Relaxed structures from a DFT study of CH3N(CH3)CH2CHN(CH3)CH3 adsorbed on Co(0001)

They can include metastable forms and reference structures, such as a clean host or a free molecule. Learned potentials proposed many of the starting structures, and made any amorphous part.

A slab (C6Co64H15N2, net moment 103.3 μB), relaxed in rev-vdW-DF2 with the first 32 atoms held:
87
Lattice="9.913 0 0 -4.9565 8.5849 0 0 0 22.5" pbc="T T F"
Co 0 1.431 6
Co 2.478 1.431 6
Co 4.957 1.431 6
Co 7.435 1.431 6
Co -1.239 3.577 6
Co 1.239 3.577 6
Co 3.717 3.577 6
Co 6.196 3.577 6
Co -2.478 5.723 6
Co 0 5.723 6
Co 2.478 5.723 6
Co 4.957 5.723 6
Co -3.717 7.87 6
Co -1.239 7.87 6
Co 1.239 7.87 6
Co 3.717 7.87 6
Co 1.239 0.715 8.001
Co 3.717 0.715 8.001
Co 6.196 0.715 8.001
Co 8.674 0.715 8.001
Co 0 2.862 8.001
Co 2.478 2.862 8.001
Co 4.957 2.862 8.001
Co 7.435 2.862 8.001
Co -1.239 5.008 8.001
Co 1.239 5.008 8.001
Co 3.717 5.008 8.001
Co 6.196 5.008 8.001
Co -2.478 7.154 8.001
Co 0 7.154 8.001
Co 2.478 7.154 8.001
Co 4.957 7.154 8.001
Co 0.01 1.426 10.027
Co 2.482 1.426 10.037
Co 4.959 1.425 10.023
Co 7.439 1.425 10.021
Co -1.229 3.57 10.03
Co 1.248 3.572 10.032
Co 3.717 3.58 10.031
Co 6.206 3.589 10.045
Co -2.483 5.712 10.045
Co 0.006 5.721 10.024
Co -3.726 7.861 10.037
Co -1.233 7.87 10.025
Co 2.489 5.744 10.064
Co 4.98 5.714 10.064
Co 3.714 7.845 10.068
Co 1.26 7.857 10.055
Co 8.694 0.726 11.947
Co 4.957 2.837 11.945
Co -2.461 7.171 11.948
Co 1.235 0.701 11.974
Co 3.716 0.716 11.98
Co 6.187 0.736 11.952
Co 2.477 2.85 11.976
Co 7.457 2.849 11.961
Co 0.012 2.853 11.982
Co -1.215 4.995 11.959
Co 1.229 4.993 11.955
Co 3.713 5.001 11.98
Co 4.948 7.113 12.043
Co -0.017 7.15 11.956
Co 6.257 4.983 12.105
Co 2.446 7.197 12.133
C 4.598 5.946 13.733
H 3.852 5.079 13.77
N 5.874 5.292 14.149
H -2.999 7.136 14.278
N 2.589 7.235 14.387
H 7.794 0.748 14.548
H 4.985 3.394 14.468
H 1.96 5.205 14.581
H 6.112 0.17 14.705
H 0.668 6.417 14.686
C 4.006 6.957 14.727
H 4.558 7.908 14.687
C -3.099 6.192 14.842
H -2.115 5.706 14.893
C 5.675 4.084 14.978
C 1.707 6.202 14.971
C 2.203 8.538 14.967
H 6.643 3.577 15.103
H 4.058 6.58 15.775
H -3.449 6.419 15.868
H 5.268 4.351 15.973
H 1.798 6.199 16.077
H 2.309 8.518 16.071

A slab (C6Co64H15N2, net moment 103.2 μB), relaxed in rev-vdW-DF2 with the first 32 atoms held:
87
Lattice="9.913 0 0 -4.9565 8.5849 0 0 0 22.5" pbc="T T F"
Co 0 1.431 6
Co 2.478 1.431 6
Co 4.957 1.431 6
Co 7.435 1.431 6
Co -1.239 3.577 6
Co 1.239 3.577 6
Co 3.717 3.577 6
Co 6.196 3.577 6
Co -2.478 5.723 6
Co 0 5.723 6
Co 2.478 5.723 6
Co 4.957 5.723 6
Co -3.717 7.87 6
Co -1.239 7.87 6
Co 1.239 7.87 6
Co 3.717 7.87 6
Co 1.239 0.715 8.001
Co 3.717 0.715 8.001
Co 6.196 0.715 8.001
Co 8.674 0.715 8.001
Co 0 2.862 8.001
Co 2.478 2.862 8.001
Co 4.957 2.862 8.001
Co 7.435 2.862 8.001
Co -1.239 5.008 8.001
Co 1.239 5.008 8.001
Co 3.717 5.008 8.001
Co 6.196 5.008 8.001
Co -2.478 7.154 8.001
Co 0 7.154 8.001
Co 2.478 7.154 8.001
Co 4.957 7.154 8.001
Co 2.49 1.431 10.024
Co 4.967 1.428 10.034
Co 1.234 3.56 10.039
Co 3.72 3.572 10.039
Co 6.196 3.569 10.023
Co 2.485 5.72 10.028
Co 4.956 5.718 10.024
Co -3.714 7.857 10.014
Co -1.232 7.868 10.026
Co 1.247 7.862 10.026
Co -0.011 1.433 10.067
Co 7.462 1.415 10.052
Co -1.211 3.589 10.077
Co -2.454 5.705 10.051
Co -0.01 5.708 10.053
Co 3.721 7.886 10.056
Co 1.285 0.698 11.933
Co 7.402 2.871 11.93
Co 4.966 7.129 11.949
Co -2.472 7.162 11.947
Co 3.731 0.714 11.981
Co 6.187 0.708 11.962
Co 2.48 2.854 11.973
Co 4.945 2.856 11.983
Co 1.254 4.992 11.95
Co 3.714 5.002 11.983
Co 6.172 5.007 11.95
Co 2.476 7.141 11.967
Co 0.01 7.167 11.955
Co 8.699 0.698 12.121
Co -0.024 2.826 12.09
Co -1.238 5.027 12.129
C -0.561 2.464 14.006
N 8.938 1.027 14.172
H 1.067 0.447 14.28
H 7.337 3.267 14.256
N -1.243 4.862 14.313
H 0.877 4.699 14.446
H 6.837 1.261 14.491
H 0.425 2.574 14.49
H 6.632 5.407 14.533
C -1.547 3.446 14.626
H 0.216 6.326 14.733
H -2.113 6.753 14.673
H 4.847 7.766 14.74
C 0.115 0.257 14.806
C 7.702 0.757 14.943
C 0.05 5.254 14.914
C -2.297 5.699 14.929
H 2.557 8.26 14.899
H -1.575 3.338 15.737
H 0.223 0.556 15.867
H 7.816 1.066 16
H 0.04 5.058 16.006
H -2.291 5.579 16.032

A slab (C6Co64H15N2, net moment 103.2 μB), relaxed in rev-vdW-DF2 with the first 32 atoms held:
87
Lattice="9.913 0 0 -4.9565 8.5849 0 0 0 22.5" pbc="T T F"
Co 0 1.431 6
Co 2.478 1.431 6
Co 4.957 1.431 6
Co 7.435 1.431 6
Co -1.239 3.577 6
Co 1.239 3.577 6
Co 3.717 3.577 6
Co 6.196 3.577 6
Co -2.478 5.723 6
Co 0 5.723 6
Co 2.478 5.723 6
Co 4.957 5.723 6
Co -3.717 7.87 6
Co -1.239 7.87 6
Co 1.239 7.87 6
Co 3.717 7.87 6
Co 1.239 0.715 8.001
Co 3.717 0.715 8.001
Co 6.196 0.715 8.001
Co 8.674 0.715 8.001
Co 0 2.862 8.001
Co 2.478 2.862 8.001
Co 4.957 2.862 8.001
Co 7.435 2.862 8.001
Co -1.239 5.008 8.001
Co 1.239 5.008 8.001
Co 3.717 5.008 8.001
Co 6.196 5.008 8.001
Co -2.478 7.154 8.001
Co 0 7.154 8.001
Co 2.478 7.154 8.001
Co 4.957 7.154 8.001
Co 0.005 1.431 10.034
Co 4.956 1.423 10.017
Co 7.448 1.427 10.029
Co -1.226 3.576 10.03
Co 6.206 3.578 10.021
Co -2.47 5.714 10.025
Co 2.483 5.721 10.035
Co 4.961 5.718 10.028
Co -3.715 7.868 10.018
Co 3.719 7.868 10.035
Co 2.493 1.441 10.058
Co 1.263 3.565 10.07
Co 3.698 3.565 10.053
Co 0.009 5.739 10.062
Co -1.22 7.865 10.052
Co 1.225 7.851 10.059
Co 1.229 0.697 11.945
Co 6.228 0.743 11.938
Co 4.985 2.874 11.926
Co -2.515 7.14 11.929
Co 3.756 0.707 11.998
Co 8.682 0.713 11.982
Co -0.005 2.86 11.971
Co 7.449 2.87 11.976
Co -1.236 4.993 11.963
Co 1.243 5.019 11.981
Co 3.719 5.021 11.963
Co 6.195 5.004 11.966
Co 4.946 7.149 11.977
Co 2.487 7.155 11.976
Co 2.493 2.833 12.156
Co -0.027 7.17 12.156
C 4.164 0.562 13.934
H 5.063 1.148 14.189
H -2.421 6.992 14.227
N -0.417 7.721 14.209
N 2.685 2.544 14.38
H 2.063 0.55 14.507
H 4.715 3.203 14.458
H 0.598 2.288 14.64
H 1.609 8.19 14.606
C 2.978 1.123 14.724
H 3.497 4.468 14.703
H 1.181 3.966 14.793
H -1.187 5.856 14.816
C -1.491 6.912 14.817
C 3.744 3.42 14.926
C 1.41 2.918 15.031
H 1.09 6.57 15.138
C 0.786 7.624 15.065
H 3.157 1.075 15.826
H -1.694 7.237 15.856
H 3.827 3.283 16.025
H 1.483 2.793 16.131
H 0.576 8.021 16.078
